Relaxed structures: P42/nmc HfO2(001) on Fd-3m C(100)

1 cell of HfO2(001) on 2 of C(100), with [010] along [001]; the film is strained by −0.1% and −0.1% in the plane and +0.2% along its normal. The learned potential PET-MAD placed the film on the substrate, for up to three pairs of terminations. DFT then relaxed up to 6 Å on each side of the interface, with the rest of the substrate held and the rest of the film rigid, and the same atoms of each slab alone.

The strained slab of P42/nmc HfO2(001) alone (7 Hf and 14 O atoms), relaxed in r2SCAN+rVV10:
21
Lattice="2.5165 2.5165 0 -2.5165 2.5165 0 0 0 30.72" pbc="T T F"
O 0.427 3.082 6.592
Hf 1.679 1.829 7.533
O 0.443 0.549 8.468
O 0.461 3.047 9.198
Hf -0.773 1.762 10.17
O 0.489 0.513 11.17
O 0.489 3.026 11.766
Hf 1.727 1.749 12.778
O 0.472 0.489 13.816
O 0.472 3.004 14.324
Hf -0.789 1.747 15.361
O 0.472 0.492 16.398
O 0.471 3.008 16.906
Hf 1.727 1.749 17.944
O 0.476 0.485 18.955
O 0.475 3.005 19.556
Hf -0.795 1.754 20.555
O 0.487 0.517 21.53
O 0.49 3.039 22.261
Hf 1.744 1.778 23.196
O 0.483 0.524 24.143
